Relaxed structures from a DFT study of MoO2Cl2 adsorbed on bare TiN(111), ending in Ti

They can include metastable forms and reference structures, such as a clean host or a free molecule. Learned potentials proposed many of the starting structures, and made any amorphous part.

A slab (Cl2MoN36O14Ti48, net moment 2.6 μB), relaxed in r2SCAN+rVV10 with the first 48 atoms held:
101
Lattice="10.3475 0 0 -5.1737 8.9612 0 0 0 29" pbc="T T F"
O 1.725 0 5
O 6.898 0 5
O -0.862 1.494 5
O 4.311 1.494 5
O 1.725 2.987 5
O 6.898 2.987 5
O -0.862 4.481 5
O 4.311 4.481 5
O -3.449 5.974 5
O 1.725 5.974 5
O -0.862 7.468 5
O 4.311 7.468 5
Ti 3.449 0 5.95
Ti 8.623 0 5.95
Ti 0.862 1.494 5.95
Ti 6.036 1.494 5.95
Ti -1.725 2.987 5.95
Ti 3.449 2.987 5.95
Ti 0.862 4.481 5.95
Ti 6.036 4.481 5.95
Ti -1.725 5.974 5.95
Ti 3.449 5.974 5.95
Ti -4.311 7.468 5.95
Ti 0.862 7.468 5.95
N 0 0 7.17
N 5.174 0 7.17
N 2.587 1.494 7.17
N 7.761 1.494 7.17
N 0 2.987 7.17
N 5.174 2.987 7.17
N -2.587 4.481 7.17
N 2.587 4.481 7.17
N 0 5.974 7.17
N 5.174 5.974 7.17
N -2.587 7.468 7.17
N 2.587 7.468 7.17
Ti 1.725 0 8.389
Ti 6.898 0 8.389
Ti -0.862 1.494 8.389
Ti 4.311 1.494 8.389
Ti 1.725 2.987 8.389
Ti 6.898 2.987 8.389
Ti -0.862 4.481 8.389
Ti 4.311 4.481 8.389
Ti -3.449 5.974 8.389
Ti 1.725 5.974 8.389
Ti -0.862 7.468 8.389
Ti 4.311 7.468 8.389
N 8.63 0.013 9.621
N 0.87 1.503 9.631
N 6.042 1.491 9.629
N -1.728 2.996 9.632
N 3.455 2.983 9.628
N 0.857 4.483 9.62
N 6.026 4.481 9.631
N -1.735 5.978 9.621
N 3.454 5.981 9.621
N -4.312 7.477 9.633
N 0.864 7.468 9.62
N -1.72 8.957 9.63
Ti -0.008 2.985 10.835
Ti 2.597 4.465 10.82
Ti -0.031 5.985 10.841
Ti 5.181 5.983 10.835
Ti 2.594 7.503 10.841
Ti 0.004 8.956 10.838
Ti 0.001 0.029 10.879
Ti 2.604 1.493 10.887
Ti 7.77 1.494 10.873
Ti 5.169 2.973 10.884
Ti 7.738 4.499 10.876
Ti -2.59 7.461 10.871
N 1.73 5.972 11.974
N 1.736 0.014 12.084
N 6.895 0.003 12.104
N 4.312 1.5 12.091
N 9.479 1.496 12.092
N 1.738 2.976 12.077
N 6.885 2.987 12.085
N -0.898 4.479 12.072
N 4.319 4.468 12.076
N -3.442 5.985 12.091
N -0.858 7.475 12.103
N 4.333 7.501 12.071
Ti 3.475 0.024 13.184
Ti 0.833 1.499 13.225
Ti 6.011 1.49 13.183
Ti 8.581 2.955 13.173
Ti 0.873 4.498 13.18
Ti 6.055 4.515 13.221
Ti 3.441 5.981 13.179
Ti -4.25 7.493 13.175
Ti 3.423 3.052 13.334
Ti -1.596 5.975 13.3
Ti 0.935 7.356 13.282
Ti 3.398 8.858 13.298
O -0.019 5.938 14.465
O 2.637 7.474 14.466
Mo 2.002 5.509 15.039
Cl 1.543 2.98 15.207
Cl 4.413 4.631 15.207

A slab (Cl2MoN36O14Ti48, net moment 1.4 μB), relaxed in r2SCAN+rVV10 with the first 48 atoms held:
101
Lattice="10.3475 0 0 -5.1737 8.9612 0 0 0 29" pbc="T T F"
O 1.725 0 5
O 6.898 0 5
O -0.862 1.494 5
O 4.311 1.494 5
O 1.725 2.987 5
O 6.898 2.987 5
O -0.862 4.481 5
O 4.311 4.481 5
O -3.449 5.974 5
O 1.725 5.974 5
O -0.862 7.468 5
O 4.311 7.468 5
Ti 3.449 0 5.95
Ti 8.623 0 5.95
Ti 0.862 1.494 5.95
Ti 6.036 1.494 5.95
Ti -1.725 2.987 5.95
Ti 3.449 2.987 5.95
Ti 0.862 4.481 5.95
Ti 6.036 4.481 5.95
Ti -1.725 5.974 5.95
Ti 3.449 5.974 5.95
Ti -4.311 7.468 5.95
Ti 0.862 7.468 5.95
N 0 0 7.17
N 5.174 0 7.17
N 2.587 1.494 7.17
N 7.761 1.494 7.17
N 0 2.987 7.17
N 5.174 2.987 7.17
N -2.587 4.481 7.17
N 2.587 4.481 7.17
N 0 5.974 7.17
N 5.174 5.974 7.17
N -2.587 7.468 7.17
N 2.587 7.468 7.17
Ti 1.725 0 8.389
Ti 6.898 0 8.389
Ti -0.862 1.494 8.389
Ti 4.311 1.494 8.389
Ti 1.725 2.987 8.389
Ti 6.898 2.987 8.389
Ti -0.862 4.481 8.389
Ti 4.311 4.481 8.389
Ti -3.449 5.974 8.389
Ti 1.725 5.974 8.389
Ti -0.862 7.468 8.389
Ti 4.311 7.468 8.389
N 8.631 0.008 9.631
N 0.869 1.485 9.62
N 6.041 1.499 9.628
N -1.725 2.99 9.62
N 3.445 2.985 9.631
N 0.865 4.481 9.617
N 6.026 4.488 9.623
N -1.732 5.979 9.622
N 3.442 5.979 9.627
N -4.311 7.465 9.635
N 0.867 7.476 9.625
N -1.72 8.957 9.631
Ti 7.764 1.497 10.846
Ti 0.004 2.955 10.838
Ti 2.585 4.487 10.842
Ti 7.733 4.47 10.834
Ti 0.001 5.992 10.832
Ti -2.591 7.469 10.842
Ti 5.185 0.009 10.882
Ti 2.58 1.465 10.882
Ti 5.168 2.999 10.862
Ti 5.144 5.974 10.878
Ti 2.581 7.483 10.878
Ti -5.151 8.956 10.884
N -0.851 4.464 11.973
N 1.722 0.006 12.13
N 6.901 0.003 12.093
N -0.864 1.495 12.094
N 4.328 1.508 12.069
N 1.743 2.968 12.069
N 6.895 2.985 12.096
N 4.313 4.486 12.086
N 1.74 5.999 12.075
N 6.862 5.987 12.08
N -0.859 7.484 12.093
N 4.285 7.469 12.089
Ti 3.442 0.041 13.203
Ti 8.616 0.014 13.181
Ti 6.044 1.474 13.189
Ti 3.504 2.986 13.169
Ti 0.861 4.49 13.173
Ti -1.695 5.933 13.19
Ti 3.467 5.958 13.23
Ti 6.004 7.506 13.197
Ti 0.795 1.639 13.293
Ti -1.673 3.101 13.279
Ti 6.137 4.479 13.284
Ti 0.854 7.415 13.267
O 0.056 3.056 14.458
O 7.685 4.465 14.463
Cl -2.608 7.494 15.012
Mo -0.683 4.937 15.064
Cl 1.67 5.947 15.204

A slab (Cl2MoN36O14Ti48), relaxed in rev-vdW-DF2 with the first 48 atoms held:
101
Lattice="10.362 0 0 -5.181 8.9737 0 0 0 29.0406" pbc="T T F"
O 1.727 0 5.007
O 6.908 0 5.007
O -0.863 1.496 5.007
O 4.317 1.496 5.007
O 1.727 2.991 5.007
O 6.908 2.991 5.007
O -0.863 4.487 5.007
O 4.317 4.487 5.007
O -3.454 5.982 5.007
O 1.727 5.982 5.007
O -0.863 7.479 5.007
O 4.317 7.479 5.007
Ti 3.454 0 5.958
Ti 8.635 0 5.958
Ti 0.863 1.496 5.958
Ti 6.045 1.496 5.958
Ti -1.727 2.991 5.958
Ti 3.454 2.991 5.958
Ti 0.863 4.487 5.958
Ti 6.045 4.487 5.958
Ti -1.727 5.982 5.958
Ti 3.454 5.982 5.958
Ti -4.317 7.479 5.958
Ti 0.863 7.479 5.958
N 0 0 7.18
N 5.181 0 7.18
N 2.591 1.496 7.18
N 7.772 1.496 7.18
N 0 2.991 7.18
N 5.181 2.991 7.18
N -2.591 4.487 7.18
N 2.591 4.487 7.18
N 0 5.982 7.18
N 5.181 5.982 7.18
N -2.591 7.479 7.18
N 2.591 7.479 7.18
Ti 1.727 0 8.401
Ti 6.908 0 8.401
Ti -0.863 1.496 8.401
Ti 4.317 1.496 8.401
Ti 1.727 2.991 8.401
Ti 6.908 2.991 8.401
Ti -0.863 4.487 8.401
Ti 4.317 4.487 8.401
Ti -3.454 5.982 8.401
Ti 1.727 5.982 8.401
Ti -0.863 7.479 8.401
Ti 4.317 7.479 8.401
N 3.466 0.014 9.646
N 0.871 1.482 9.641
N 6.05 1.505 9.64
N -1.717 2.982 9.632
N 3.437 2.996 9.645
N 0.859 4.488 9.641
N 6.029 4.489 9.631
N -1.716 6.001 9.634
N 3.442 5.982 9.643
N -4.312 7.475 9.647
N 0.874 7.499 9.646
N 3.467 8.967 9.641
Ti -2.593 4.5 10.78
Ti 5.198 0.036 10.907
Ti 2.588 1.485 10.89
Ti 7.796 1.48 10.88
Ti 0.009 2.968 10.876
Ti 5.146 2.997 10.877
Ti 2.56 4.489 10.908
Ti 0.031 6.012 10.868
Ti 5.155 5.979 10.887
Ti -2.573 7.507 10.872
Ti 2.605 7.482 10.881
Ti -5.167 8.954 10.898
N 6.935 3.002 11.992
N -0.879 4.477 11.989
N -3.447 5.977 12.039
N 6.927 0.026 12.125
N -0.86 1.496 12.12
N 4.338 1.523 12.135
N 1.706 3 12.131
N 4.29 4.49 12.127
N 1.715 5.981 12.142
N -0.842 7.505 12.126
N 4.324 7.464 12.141
N -3.441 8.961 12.148
Ti 3.477 0.011 13.227
Ti 8.659 0.006 13.208
Ti 0.85 1.502 13.203
Ti 3.423 2.99 13.199
Ti 6.102 4.448 13.21
Ti -1.729 5.932 13.193
Ti 3.442 5.978 13.216
Ti 0.902 7.517 13.197
Ti 6.13 1.619 13.315
Ti -1.744 3.038 13.292
Ti 0.7 4.486 13.318
Ti -4.272 7.417 13.259
O -0.913 4.535 14.529
O 6.901 2.953 14.567
Cl -2.44 7.492 15.106
Mo 7.494 4.786 15.208
Cl 5.932 5.151 16.876

A slab (Cl2MoN36O14Ti48), relaxed in vdW-DF2 with the first 48 atoms held:
101
Lattice="10.6041 0 0 -5.3021 9.1834 0 0 0 29.7192" pbc="T T F"
O 1.768 0 5.124
O 7.069 0 5.124
O -0.883 1.531 5.124
O 4.418 1.531 5.124
O 1.768 3.061 5.124
O 7.069 3.061 5.124
O -0.883 4.592 5.124
O 4.418 4.592 5.124
O -3.535 6.122 5.124
O 1.768 6.122 5.124
O -0.883 7.653 5.124
O 4.418 7.653 5.124
Ti 3.534 0 6.098
Ti 8.837 0 6.098
Ti 0.883 1.531 6.098
Ti 6.186 1.531 6.098
Ti -1.768 3.061 6.098
Ti 3.534 3.061 6.098
Ti 0.883 4.592 6.098
Ti 6.186 4.592 6.098
Ti -1.768 6.122 6.098
Ti 3.534 6.122 6.098
Ti -4.418 7.653 6.098
Ti 0.883 7.653 6.098
N 0 0 7.348
N 5.302 0 7.348
N 2.651 1.531 7.348
N 7.953 1.531 7.348
N 0 3.061 7.348
N 5.302 3.061 7.348
N -2.651 4.592 7.348
N 2.651 4.592 7.348
N 0 6.122 7.348
N 5.302 6.122 7.348
N -2.651 7.653 7.348
N 2.651 7.653 7.348
Ti 1.768 0 8.597
Ti 7.069 0 8.597
Ti -0.883 1.531 8.597
Ti 4.418 1.531 8.597
Ti 1.768 3.061 8.597
Ti 7.069 3.061 8.597
Ti -0.883 4.592 8.597
Ti 4.418 4.592 8.597
Ti -3.535 6.122 8.597
Ti 1.768 6.122 8.597
Ti -0.883 7.653 8.597
Ti 4.418 7.653 8.597
N 3.543 0.006 9.868
N 0.889 1.521 9.857
N 6.189 1.539 9.858
N -1.76 3.056 9.854
N 3.522 3.068 9.865
N 0.879 4.596 9.863
N 6.178 4.595 9.859
N -1.761 6.137 9.866
N 3.53 6.121 9.865
N -4.408 7.646 9.871
N 0.892 7.668 9.867
N 3.546 9.178 9.857
Ti -2.651 4.605 11.04
Ti 5.319 0.033 11.146
Ti 2.647 1.516 11.12
Ti 7.97 1.516 11.122
Ti 0.012 3.049 11.125
Ti 5.271 3.073 11.132
Ti 0.029 6.149 11.119
Ti 2.672 7.657 11.121
Ti -5.285 9.164 11.129
Ti 2.615 4.597 11.154
Ti 5.29 6.11 11.15
Ti -2.625 7.669 11.154
N 7.089 3.073 12.275
N -0.899 4.586 12.283
N 7.09 0.015 12.391
N -0.879 1.522 12.377
N 4.441 1.569 12.386
N 1.751 3.071 12.4
N 4.401 4.59 12.411
N -3.527 6.117 12.385
N 1.759 6.12 12.416
N 4.413 7.635 12.399
N -0.873 7.666 12.435
N -3.519 9.174 12.431
Ti 8.867 0 13.501
Ti 3.583 0.05 13.522
Ti 0.867 1.543 13.488
Ti 3.503 3.064 13.491
Ti 3.529 6.11 13.517
Ti 0.924 7.681 13.485
Ti 6.258 1.615 13.605
Ti -1.766 3.058 13.595
Ti 0.719 4.585 13.65
Ti 6.275 4.551 13.581
Ti -1.787 6.028 13.59
Ti 6.174 7.635 13.558
O 7.064 2.873 14.903
O -0.875 4.579 14.892
Cl -2.596 7.908 15.408
Mo 7.801 4.569 15.678
Cl 6.69 5.249 17.62

A slab (Cl2MoN36O14Ti48), relaxed in rev-vdW-DF2 with the first 48 atoms held:
101
Lattice="10.362 0 0 -5.181 8.9737 0 0 0 29.0406" pbc="T T F"
O 1.727 0 5.007
O 6.908 0 5.007
O -0.863 1.496 5.007
O 4.317 1.496 5.007
O 1.727 2.991 5.007
O 6.908 2.991 5.007
O -0.863 4.487 5.007
O 4.317 4.487 5.007
O -3.454 5.982 5.007
O 1.727 5.982 5.007
O -0.863 7.479 5.007
O 4.317 7.479 5.007
Ti 3.454 0 5.958
Ti 8.635 0 5.958
Ti 0.863 1.496 5.958
Ti 6.045 1.496 5.958
Ti -1.727 2.991 5.958
Ti 3.454 2.991 5.958
Ti 0.863 4.487 5.958
Ti 6.045 4.487 5.958
Ti -1.727 5.982 5.958
Ti 3.454 5.982 5.958
Ti -4.317 7.479 5.958
Ti 0.863 7.479 5.958
N 0 0 7.18
N 5.181 0 7.18
N 2.591 1.496 7.18
N 7.772 1.496 7.18
N 0 2.991 7.18
N 5.181 2.991 7.18
N -2.591 4.487 7.18
N 2.591 4.487 7.18
N 0 5.982 7.18
N 5.181 5.982 7.18
N -2.591 7.479 7.18
N 2.591 7.479 7.18
Ti 1.727 0 8.401
Ti 6.908 0 8.401
Ti -0.863 1.496 8.401
Ti 4.317 1.496 8.401
Ti 1.727 2.991 8.401
Ti 6.908 2.991 8.401
Ti -0.863 4.487 8.401
Ti 4.317 4.487 8.401
Ti -3.454 5.982 8.401
Ti 1.727 5.982 8.401
Ti -0.863 7.479 8.401
Ti 4.317 7.479 8.401
N 8.643 0.008 9.644
N 0.871 1.485 9.635
N 6.049 1.502 9.642
N -1.728 2.993 9.635
N 3.45 2.988 9.644
N 0.867 4.487 9.633
N 6.034 4.495 9.638
N -1.734 5.987 9.637
N 3.448 5.988 9.641
N 0.868 7.488 9.64
N 6.044 7.475 9.648
N -1.72 8.97 9.644
Ti 0.006 2.958 10.849
Ti 7.746 4.476 10.849
Ti 0.002 6.001 10.848
Ti 5.194 0.01 10.897
Ti 2.588 1.468 10.893
Ti 7.773 1.496 10.863
Ti 5.173 3.007 10.878
Ti 2.594 4.492 10.856
Ti 5.152 5.981 10.896
Ti -2.595 7.482 10.854
Ti 2.585 7.496 10.89
Ti -5.164 8.965 10.896
N -0.853 4.475 11.994
N 4.334 1.509 12.095
N 9.495 1.495 12.115
N 1.75 2.973 12.086
N 6.906 2.985 12.115
N 4.322 4.491 12.122
N 1.742 6.004 12.094
N 6.871 5.995 12.097
N -0.859 7.494 12.114
N 4.291 7.48 12.118
N 1.728 8.972 12.123
N 1.722 0.009 12.151
Ti 3.445 0.03 13.217
Ti 8.627 0.012 13.194
Ti 6.051 1.478 13.199
Ti 3.503 2.984 13.181
Ti 0.855 4.489 13.184
Ti -1.712 5.948 13.203
Ti 3.466 5.966 13.233
Ti -4.337 7.512 13.213
Ti 0.792 1.648 13.303
Ti -1.67 3.106 13.285
Ti 6.161 4.479 13.297
Ti 0.856 7.42 13.276
O 0.066 3.046 14.503
O 7.7 4.471 14.505
Cl -2.622 7.524 15.042
Mo -0.688 4.911 15.096
Cl 1.678 5.934 15.218

A slab (Cl2MoN36O14Ti48), relaxed in vdW-DF2 with the first 48 atoms held:
101
Lattice="10.6041 0 0 -5.3021 9.1834 0 0 0 29.7192" pbc="T T F"
O 1.768 0 5.124
O 7.069 0 5.124
O -0.883 1.531 5.124
O 4.418 1.531 5.124
O 1.768 3.061 5.124
O 7.069 3.061 5.124
O -0.883 4.592 5.124
O 4.418 4.592 5.124
O -3.535 6.122 5.124
O 1.768 6.122 5.124
O -0.883 7.653 5.124
O 4.418 7.653 5.124
Ti 3.534 0 6.098
Ti 8.837 0 6.098
Ti 0.883 1.531 6.098
Ti 6.186 1.531 6.098
Ti -1.768 3.061 6.098
Ti 3.534 3.061 6.098
Ti 0.883 4.592 6.098
Ti 6.186 4.592 6.098
Ti -1.768 6.122 6.098
Ti 3.534 6.122 6.098
Ti -4.418 7.653 6.098
Ti 0.883 7.653 6.098
N 0 0 7.348
N 5.302 0 7.348
N 2.651 1.531 7.348
N 7.953 1.531 7.348
N 0 3.061 7.348
N 5.302 3.061 7.348
N -2.651 4.592 7.348
N 2.651 4.592 7.348
N 0 6.122 7.348
N 5.302 6.122 7.348
N -2.651 7.653 7.348
N 2.651 7.653 7.348
Ti 1.768 0 8.597
Ti 7.069 0 8.597
Ti -0.883 1.531 8.597
Ti 4.418 1.531 8.597
Ti 1.768 3.061 8.597
Ti 7.069 3.061 8.597
Ti -0.883 4.592 8.597
Ti 4.418 4.592 8.597
Ti -3.535 6.122 8.597
Ti 1.768 6.122 8.597
Ti -0.883 7.653 8.597
Ti 4.418 7.653 8.597
N 8.843 0.007 9.864
N 0.888 1.522 9.855
N 6.19 1.535 9.861
N -1.769 3.064 9.856
N 3.529 3.059 9.864
N 0.885 4.592 9.854
N 6.178 4.598 9.861
N -1.774 6.127 9.861
N 3.528 6.126 9.863
N -4.415 7.648 9.871
N 0.887 7.659 9.863
N -1.763 9.176 9.868
Ti 2.642 1.499 11.141
Ti 7.955 1.532 11.099
Ti 0.002 3.028 11.105
Ti 5.293 3.076 11.126
Ti 2.649 4.597 11.1
Ti 7.925 4.579 11.103
Ti 0.002 6.142 11.099
Ti 5.273 6.117 11.146
Ti -2.656 7.654 11.11
Ti 2.643 7.666 11.149
Ti -5.28 9.173 11.141
Ti 5.314 0.007 11.15
N -0.874 4.574 12.279
N 1.764 0.003 12.436
N 7.071 0 12.396
N 4.436 1.547 12.368
N 9.719 1.528 12.39
N 1.788 3.041 12.366
N 7.065 3.055 12.395
N 4.421 4.595 12.394
N 1.782 6.144 12.384
N 7.031 6.136 12.389
N -0.882 7.67 12.409
N 4.387 7.652 12.391
Ti 8.831 0.023 13.486
Ti 3.529 0.057 13.523
Ti 6.199 1.51 13.498
Ti 3.592 3.053 13.479
Ti 0.877 4.599 13.498
Ti -1.729 6.075 13.527
Ti 3.56 6.098 13.544
Ti 6.14 7.693 13.516
Ti 0.818 1.683 13.612
Ti -1.719 3.16 13.616
Ti 6.295 4.583 13.615
Ti 0.875 7.602 13.595
O 0.066 3.101 14.802
O 7.877 4.564 14.813
Cl -2.723 7.739 15.387
Mo -0.689 5.036 15.461
Cl 1.758 6.138 15.606
